Relaxed structures: amorphous Si17Te83

A learned potential made each cell by melting and quenching, and DFT then relaxed it at 0 K.

A cell of the glass, with its volume free (Si17Te83), relaxed in r2SCAN+rVV10:
100
Lattice="15.3544 0 0 0 15.3544 0 0 0 15.3544" pbc="T T T"
Te 0.021 12.815 0.136
Te 14.603 9.564 0.218
Si 6.29 4.564 0.295
Si 9.084 13.931 0.253
Te 3.797 4.852 0.643
Si 9.728 11.691 0.579
Te 3.471 11.982 0.749
Te 11.745 2.158 0.895
Si 2.887 9.515 0.904
Te 7.55 6.578 1.215
Te 4.232 0.263 1.317
Te 7.36 2.569 1.469
Te 0.399 5.205 1.457
Te 13.848 7.173 1.521
Te 14.294 1.469 1.804
Te 5.03 8.533 1.796
Te 7.621 10.918 1.763
Te 11.792 11.814 1.991
Te 9.893 5.259 2.068
Te 9.463 15.238 2.399
Te 10.812 7.876 2.764
Te 1.263 9.644 2.909
Te 3.693 6.47 3.036
Te 2.816 1.872 3.18
Si 2.722 11.731 3.195
Te 8.76 9.358 3.776
Te 1.201 13.609 3.949
Te 5.309 13.989 3.957
Te 9.979 13.115 4.135
Te 5.29 3.662 4.289
Te 13.31 4.096 4.415
Si 3.116 15.118 4.634
Te 4.605 11.327 4.83
Te 6.983 1.624 5.278
Te 7.032 6.055 5.313
Te 0.124 3.07 5.738
Te 12.539 14.959 5.677
Te 14.567 7.295 5.763
Te 3.544 8.355 5.788
Te 13.293 11.162 5.897
Te 1.874 5.396 6.155
Te 11.332 4.864 6.319
Te 8.422 14.263 6.405
Te 3.985 3.751 6.778
Si 5.646 7.564 6.884
Te 7.945 3.838 7.043
Te 3.131 0.398 7.092
Te 7.481 9.356 7.149
Si 14.168 9.268 7.327
Si 10.769 14.131 7.302
Si 13.085 6.192 7.527
Te 10.997 11.552 7.454
Te 14.435 0.351 7.568
Te 2.627 13.12 7.735
Te 9.191 6.185 8.476
Te 12.294 8.285 8.734
Te 0.719 10.192 8.731
Te 15.306 13.322 8.712
Te 6.419 0.546 9.004
Te 9.006 1.895 8.988
Te 14.368 4.529 9.015
Te 5.367 6.478 9.199
Si 7.096 10.005 9.589
Te 10.986 14.976 9.692
Te 4.646 10.57 9.813
Te 1.499 7.792 10.009
Te 8.502 12.063 10.03
Te 12.445 12.567 10.344
Te 3.246 4.248 10.439
Te 9.959 4.335 10.41
Si 3.949 8.225 10.47
Te 2.597 0.162 10.653
Te 6.625 13.956 10.872
Te 8.078 8.283 11.196
Te 5.619 3.089 11.306
Si 13.496 4.84 11.354
Te 1.357 2.444 11.576
Te 11.61 6.512 11.716
Te 2.144 11.712 12.133
Te 12.572 2.633 12.208
Te 13.957 14.114 12.196
Te 0.11 5.546 12.794
Te 13.82 9.961 12.797
Te 4.421 7.641 12.919
Te 3.158 14.163 12.989
Te 8.672 1.871 13.125
Si 15.219 12.042 13.088
Te 6.992 4.759 13.183
Te 10.012 14.68 13.385
Te 7.42 9.641 13.515
Te 10.108 10.484 13.77
Te 4.365 1.73 14.194
Te 1.914 8.425 14.197
Te 10.911 5.718 14.441
Si 12.525 3.768 14.496
Si 6.802 1.213 14.703
Te 0.383 1.702 14.763
Si 14.836 4.086 14.761
Te 12.724 13.607 14.9
Te 6.624 14.057 14.975

A cell of the glass, with its volume free (Si17Te83), relaxed in r2SCAN+rVV10:
100
Lattice="15.3927 0 0 0 15.3927 0 0 0 15.3927" pbc="T T T"
Te 5.015 5.686 0.119
Te 6.251 1.437 0.239
Te 4.054 12.425 0.206
Te 13.095 10.722 0.285
Si 7.306 14.565 0.358
Te 1.475 5.902 0.454
Si 14.75 2.752 0.611
Te 0.535 10.388 0.566
Te 3.736 9.733 0.832
Te 1.812 2.17 0.99
Si 7.141 6.63 1.196
Te 9.718 14.697 1.304
Te 14.381 5.133 1.429
Te 10.341 4.042 1.559
Te 13.197 1.183 1.859
Te 6.089 13.14 2.078
Te 0.83 12.598 2.359
Te 4.809 0.784 2.642
Te 6.672 8.694 2.604
Te 7.975 4.828 2.79
Te 10.829 7.984 2.84
Te 4.654 3.476 3.423
Te 12.393 12.848 3.45
Te 1.896 4.144 3.679
Te 2.217 6.893 3.702
Te 15.06 0.688 3.848
Te 8.679 14.531 3.85
Si 8.704 8.556 4.128
Si 14.629 11.879 4.164
Te 14.534 9.311 4.272
Te 8.766 11.1 4.472
Te 3.644 11.667 4.551
Si 12.07 9.188 4.666
Te 9.86 1.864 5.029
Si 11.223 11.314 5.046
Te 13.303 4.035 5.141
Te 5.591 6.568 5.103
Te 2.907 0.275 5.364
Si 13.727 1.626 5.776
Te 10.738 4.342 6.07
Si 2.379 13.299 6.103
Te 5.721 15.026 6.086
Te 8.112 7.242 6.226
Te 2.35 7.624 6.402
Te 5.015 10.21 6.38
Te 15.308 12.822 6.428
Te 11.656 0.389 6.506
Te 4.793 4.339 6.658
Te 11.374 7.986 6.77
Te 15.128 6.923 7.078
Te 11.763 12.077 7.389
Te 8.212 13.979 7.415
Te 0.021 1.198 7.608
Te 7.504 11.248 7.715
Te 7.584 3.107 7.842
Si 12.1 9.787 8.43
Si 4.706 14.989 8.384
Te 3.068 13.055 8.525
Te 3.592 1.825 8.891
Te 0.862 5.182 8.957
Te 4.574 5.524 9.217
Te 14.494 9.379 9.176
Te 14.494 3.087 9.424
Te 9.779 2.365 9.451
Te 12.257 6.174 9.49
Te 5.731 8.679 9.677
Si 6.76 4.433 9.839
Te 13.245 0.16 10.142
Te 2.989 9.091 10.133
Te 6.588 14.697 10.059
Si 10.338 4.678 10.28
Te 8.411 6.302 10.271
Te 6.389 11.381 10.29
Te 10.481 9.574 10.367
Te 14.531 11.776 10.704
Te 10.421 12.426 10.923
Te 0.344 14.966 11.226
Si 4.296 1.927 11.329
Te 14.025 5.759 11.583
Te 6.468 3.094 11.961
Te 4.53 14.93 12.112
Si 12.494 11.752 12.197
Te 11.343 15.13 12.208
Te 3.28 10.769 12.298
Te 2.487 3.267 12.467
Te 10.695 3.762 12.582
Si 0.842 1.387 12.919
Te 5.056 7.092 13.109
Te 12.249 9.485 13.262
Te 7.686 13.424 13.545
Te 14.12 2.558 13.573
Te 12.072 5.922 13.557
Te 0.949 7.883 13.864
Si 3.332 8.809 13.878
Te 7.489 9.48 13.977
Te 12.674 13.403 14.122
Te 9.316 11.546 14.72
Te 8.823 7.217 14.789
Te 1.563 15.284 14.812
Te 10.023 1.918 15.275

A cell of the glass, with its volume free (Si17Te83), relaxed in r2SCAN+rVV10:
100
Lattice="15.423 0 0 0 15.423 0 0 0 15.423" pbc="T T T"
Te 8.738 1.62 0.124
Te 1.384 14.371 0.127
Te 4.73 1.624 0.313
Te 1.633 5.316 0.387
Si 6.413 7.417 0.384
Te 5.312 12.966 0.579
Te 7.085 5.024 0.763
Te 14.365 4.995 0.836
Si 13.982 7.477 1.225
Te 0.729 8.778 1.178
Te 10.948 4.667 1.66
Te 14.59 11.06 1.767
Te 1.586 1.695 2.005
Te 10.192 12.975 2.334
Si 8.82 5.846 2.376
Te 9.02 8.389 2.607
Te 6.217 8.596 2.6
Te 13.937 14.481 2.666
Te 2.915 5.762 2.888
Te 12.688 8.041 3.334
Te 2.317 13.303 3.293
Te 5.476 0.159 3.456
Te 7.891 11.998 3.649
Si 0.767 15.301 3.58
Si 12.091 5.617 3.691
Te 12.321 0.885 3.934
Si 0.482 11.602 3.873
Te 14.137 4.221 4.179
Te 2.199 3.311 4.317
Te 8.265 4.728 4.546
Te 8.706 0.468 4.558
Te 1.262 9.356 4.721
Te 4.979 2.326 5.16
Te 11.463 10.988 5.152
Te 4.899 6.138 5.42
Te 10.492 5.883 5.685
Te 4.9 11.429 5.739
Te 0.563 0.969 5.813
Si 9.045 11.349 5.804
Te 10.861 14.678 5.807
Te 14.891 12.586 5.988
Te 5.377 14.215 6.028
Te 8.286 9.016 6.432
Te 7.595 1.672 6.822
Te 3.785 8.288 6.827
Si 0.44 10.441 6.877
Te 13.781 4.128 6.974
Te 11.024 3.011 7.108
Te 0.837 5.872 7.259
Te 3.798 4.503 7.526
Te 2.775 15.092 7.482
Si 11.953 10.475 7.572
Te 8.866 12.984 7.673
Te 13.996 9.003 7.84
Te 12.307 0.701 8.237
Si 4.366 11.481 8.219
Te 10.12 8.958 8.522
Te 7.37 6.411 8.563
Te 6.392 3.842 8.86
Si 5.254 7.845 8.876
Te 2.099 10.467 8.854
Te 11.815 12.673 8.928
Te 4.815 13.751 9.172
Te 0.969 0.834 9.557
Te 10.096 4.05 9.645
Te 12.768 5.566 9.616
Te 6.084 10.169 9.579
Te 14.53 12.645 9.796
Te 3.246 2.358 9.93
Te 0.291 5.578 9.902
Te 3.841 6.896 10.725
Te 12.432 1.081 11.065
Te 12.068 9.575 11.365
Te 9.719 0.474 11.501
Si 13.683 11.512 11.868
Te 7.541 7.688 12.099
Te 0.449 8.3 12.17
Te 2.727 3.569 12.441
Te 12.748 5.52 12.403
Si 5.107 8.277 12.445
Te 4.566 10.756 12.496
Te 3.878 14.812 12.476
Te 6.582 3.614 12.664
Te 9.285 4.42 12.716
Si 13.433 7.931 12.748
Te 6.731 14.79 12.763
Te 0.691 15.124 12.897
Te 0.273 2.461 12.963
Te 0.173 10.819 13.331
Te 12.394 13.137 13.285
Si 10.105 2.051 13.464
Te 10.189 11.47 13.683
Si 6.683 1.514 14.106
Te 12.435 1.824 14.198
Te 4.241 7.199 14.557
Te 8.263 8.672 14.588
Te 12.402 8.479 14.988
Si 3.847 14.773 14.993
Te 3.715 10.908 15.207
Te 9.179 13.476 15.276

A cell of the glass, with its volume free (Si17Te83), relaxed in r2SCAN+rVV10:
100
Lattice="15.4385 0 0 0 15.4385 0 0 0 15.4385" pbc="T T T"
Te 6.297 8.98 0.032
Te 7.195 1.221 0.085
Te 11.035 2.356 0.118
Te 5.201 4.639 0.13
Te 8.854 5.643 0.128
Te 12.726 8.519 0.144
Si 9.519 0.344 0.215
Te 13.242 14.462 0.295
Te 0.928 15.072 0.368
Te 3.654 0.84 0.694
Te 1.424 6.227 0.97
Te 8.716 9.739 1.122
Te 14.978 2.549 1.405
Te 14.479 10.734 1.619
Te 2.16 11.712 1.722
Si 9.263 7.403 1.928
Te 13.812 4.967 2.001
Te 4.952 12.341 2.172
Te 10.15 14.89 2.488
Te 11.604 7.579 2.767
Te 4.833 4.517 2.906
Te 0.734 14.175 2.911
Te 12.482 11.963 3.041
Te 8.07 13.095 3.024
Te 2.954 2.509 3.152
Te 15.398 8.437 3.244
Te 4.292 15.32 3.279
Te 4.071 8.571 3.441
Si 1.937 9.967 3.625
Te 7.713 6.455 3.685
Te 11.698 4.22 3.761
Te 14.969 1.404 4.092
Te 12.214 1.548 4.326
Te 6.887 1.597 4.36
Te 5.072 11.298 4.861
Si 7.532 14.647 4.966
Te 13.638 13.218 5.237
Te 1.11 6.556 5.401
Te 7.62 8.619 5.386
Si 3.403 7.518 5.689
Te 1.73 11.34 5.714
Te 10.781 10.458 5.821
Te 8.754 3.055 5.888
Te 5.402 13.866 6.103
Te 4.984 5.665 6.277
Te 9.714 14.468 6.251
Te 2.537 3.908 6.719
Te 12.889 7.503 6.694
Si 12.885 11.41 6.847
Te 14.692 9.601 7.118
Te 3.621 9.428 7.443
Si 9.417 1.222 7.494
Te 15.362 2.655 7.494
Te 3.96 1.544 7.636
Te 15.433 15.076 7.703
Te 8.78 7.507 7.794
Te 10.798 4.8 8.067
Si 9.746 9.835 8.072
Te 7.74 11.378 8.208
Te 11.68 2.112 8.257
Si 2.243 0.144 8.827
Te 13.509 5.881 8.905
Te 0.979 6.752 9.104
Te 5.337 7.879 9.062
Te 0.524 12.419 9.054
Te 12.35 12.448 9.103
Te 3.173 13.237 9.15
Te 7.932 0.204 9.251
Te 6.506 4.142 9.319
Te 11.479 9.942 9.932
Si 0.263 2.839 10.013
Te 6.311 10.158 10.249
Te 1.921 4.622 10.618
Si 7.26 2.147 10.688
Te 9.903 6.709 10.737
Te 1.802 8.993 10.926
Te 1.454 0.916 11.122
Te 13.4 3.012 11.073
Si 7.844 5.195 11.173
Te 5.261 1.168 11.893
Te 11.371 0.131 12.09
Te 9.011 3.206 12.177
Te 6.027 6.29 12.532
Te 9.333 8.685 12.783
Te 14.906 5.972 12.861
Te 2.582 11.029 12.942
Si 0.504 8.249 12.96
Te 13.911 9.85 13.018
Te 7.898 13.276 13.016
Te 12.287 6.86 13.357
Te 0.092 12.135 13.384
Te 14.522 2.478 13.67
Si 6.333 15.165 13.676
Si 10.018 14.326 13.844
Si 7.656 7.357 14.106
Si 12.578 0.956 14.15
Te 4.245 13.966 14.394
Te 2.592 4.401 14.695
Te 11.506 12.479 14.713
Te 2.081 8.594 14.931

A cell of the glass, with its volume free (Si17Te83), relaxed in r2SCAN+rVV10:
100
Lattice="15.3277 0 0 0 15.3277 0 0 0 15.3277" pbc="T T T"
Si 10.575 1.962 0.39
Te 8.395 3.291 0.413
Te 3.977 0.725 0.467
Te 11.972 13.463 0.474
Te 1.299 7.049 0.647
Te 3.047 9.844 0.813
Te 14.067 1.029 0.993
Te 6.068 6.364 0.966
Si 0.654 10.72 0.963
Te 0.455 13.253 1.073
Te 0.551 3.062 1.525
Te 4.494 12.188 1.456
Te 4.108 4.478 1.647
Te 12.652 6.028 1.693
Te 9.91 8.972 1.914
Te 8.64 11.401 1.958
Si 14.698 7.416 2.308
Te 11.833 1.669 2.56
Te 7 0.156 2.666
Te 14.405 9.89 2.787
Si 7.937 3.548 2.883
Te 11.038 12.698 2.999
Te 2.18 13.99 3.192
Si 5.617 3.62 3.444
Te 9.068 5.69 3.597
Te 4.77 1.313 4.059
Te 6.108 8.614 4.101
Te 8.859 1.567 4.179
Te 13.789 13.335 4.234
Te 0.345 6.23 4.334
Te 2.695 10.384 4.447
Te 0.385 0.5 4.48
Te 3.451 7.747 4.685
Te 6.407 12.578 4.961
Si 7.291 6.521 5.138
Te 2.093 2.756 5.241
Te 12.333 8.688 5.432
Te 5.489 4.868 5.671
Te 11.933 4.92 5.911
Si 13.702 6.711 5.908
Te 13.252 2.499 6.027
Si 6.506 10.303 6.072
Te 9.732 13.465 6.104
Te 8.962 9.729 6.405
Te 4.239 13.707 6.438
Te 12.508 13.862 6.632
Si 3.249 11.375 6.711
Te 8.318 7.196 7.336
Te 3.77 1.952 7.351
Te 7.32 1.236 7.478
Te 0.935 11.819 7.653
Te 1.292 14.576 7.698
Te 8.781 3.559 7.859
Te 4.927 9.924 8.002
Te 12.643 11.048 8.025
Te 14.759 6.21 8.138
Te 1.257 8.284 8.179
Te 8.881 12.394 8.584
Te 13.835 2.107 8.679
Te 3.857 6.097 9.315
Te 11.528 0.75 9.494
Te 12.148 8.718 9.645
Te 6.451 0.401 9.941
Si 10.139 2.85 9.878
Te 2.794 2.077 9.961
Te 13.681 12.466 10.216
Si 1.747 15.103 10.152
Te 11.54 4.865 10.441
Te 6.071 4.856 10.484
Te 0.486 9.4 10.575
Te 8.825 14.368 10.556
Te 7.337 8.174 10.765
Te 3.296 13.224 10.822
Te 1.895 5.444 11.124
Te 6.98 10.923 11.121
Te 14.985 0.142 11.558
Te 10.855 9.731 11.82
Te 11.489 12.479 11.874
Te 8.654 2.806 11.973
Si 1.795 7.785 12.053
Te 3.806 9.254 12.167
Si 10.553 4.332 12.731
Si 5.865 7.906 12.793
Te 13.666 6.622 12.943
Te 5.737 5.455 13.286
Te 5.316 1.481 13.45
Te 2.343 12.896 13.375
Te 6.423 14.193 13.51
Te 1.482 0.862 13.585
Te 8.16 11.249 13.635
Si 0.28 7.929 13.837
Te 9.79 6.483 13.891
Te 14.88 10.364 13.96
Te 12.248 3.022 14.086
Te 1.13 3.572 14.185
Si 12.052 7.122 14.81
Si 4.295 13.727 14.793
Te 6.72 9.074 14.913
Te 9.815 14.952 14.97
Te 11.778 9.626 15.261

A cell of the glass, with its volume free (Si17Te83), relaxed in r2SCAN+rVV10:
100
Lattice="15.3203 0 0 0 15.3203 0 0 0 15.3203" pbc="T T T"
Te 0.033 10.494 0.008
Te 10.502 12.201 0.162
Te 13.586 0.964 0.638
Te 11.193 9.515 0.823
Te 6.95 10.545 0.77
Te 7.453 14.469 0.965
Si 6.882 1.594 1.329
Te 10.953 6.157 1.332
Te 10.743 2.013 1.454
Te 15.025 3.187 1.566
Te 3.698 13.144 1.733
Te 13.615 9.832 2.063
Te 4.557 2.081 2.317
Te 5.871 6.083 2.251
Te 1.696 6.049 2.54
Te 3.219 9.613 2.463
Si 5.181 11.2 2.464
Te 11.596 15.15 2.902
Te 8.418 2.512 3.106
Te 15.037 13.189 3.129
Si 3.851 7.26 3.205
Te 7.59 7.771 3.586
Te 8.939 11.778 3.755
Te 8.88 14.634 3.805
Te 1.127 0.085 3.923
Si 3.27 14.08 4.053
Te 12.396 3.905 4.203
Te 2.048 3.957 4.536
Te 11.851 7.868 4.546
Te 5.015 0.532 4.622
Te 6.317 11.652 4.685
Te 0.166 9.621 5.399
Si 14.732 12.045 5.369
Te 8.802 6.291 5.607
Te 3.898 7.576 5.689
Te 12.202 11.777 5.65
Si 12.66 5.824 5.796
Te 3.119 12.222 5.757
Si 13.057 9.435 6.117
Te 5.703 3.817 6.205
Si 3.584 5.125 6.166
Te 13.537 2.239 6.252
Te 15.062 6.199 6.562
Te 9.296 2.36 6.735
Te 2.169 1.37 7.293
Te 8.685 9.737 7.311
Te 0.381 13.148 7.415
Te 9.234 14.982 7.422
Si 11.527 2.871 7.706
Te 7.016 5.781 7.661
Te 11.304 5.396 7.908
Te 4.434 14.106 7.953
Te 2.402 5.12 8.446
Te 12.527 8.963 8.547
Te 13.092 13.12 8.613
Si 14.472 7.358 8.746
Te 8.704 12.04 8.812
Te 15.204 1.6 8.868
Te 4.376 1.607 9.019
Te 1.17 8.792 9.278
Te 8.998 7.885 9.453
Te 5.96 12.379 9.549
Te 4.817 8.527 9.588
Si 9.576 0.432 9.819
Te 11.647 1.967 10.06
Te 4.448 5.75 10.179
Te 7.506 1.707 10.645
Te 14.362 5.596 10.569
Si 6.962 8.41 10.881
Te 14.01 14.392 10.872
Te 2.048 2.4 11.174
Te 9.4 5.129 11.213
Te 3.212 11.66 11.187
Te 2.572 14.511 11.18
Te 9.953 13.816 11.382
Te 0.345 9.363 11.845
Te 11.8 8.387 12.336
Te 7.411 10.473 12.282
Te 13.379 12.051 12.261
Si 14.106 7.364 12.356
Te 6.83 6.412 12.499
Te 4.355 3.009 12.783
Te 15.171 2.785 12.905
Si 7.869 1 13.071
Si 10.47 6.321 13.085
Te 10.311 0.403 13.398
Te 1.014 14.274 13.461
Te 4.574 7.721 13.726
Te 6.291 14.484 13.681
Te 3.595 11.581 13.905
Si 5.58 9.985 13.994
Te 11.868 4.689 14.45
Te 7.427 3.011 14.593
Te 14.629 6.404 14.647
Te 13.007 13.074 14.819
Te 3.17 4.399 14.902
Te 8.752 6.904 14.887
Si 1.278 2.685 14.975
Te 2.482 0.459 15.228
Te 1.47 8.083 15.231
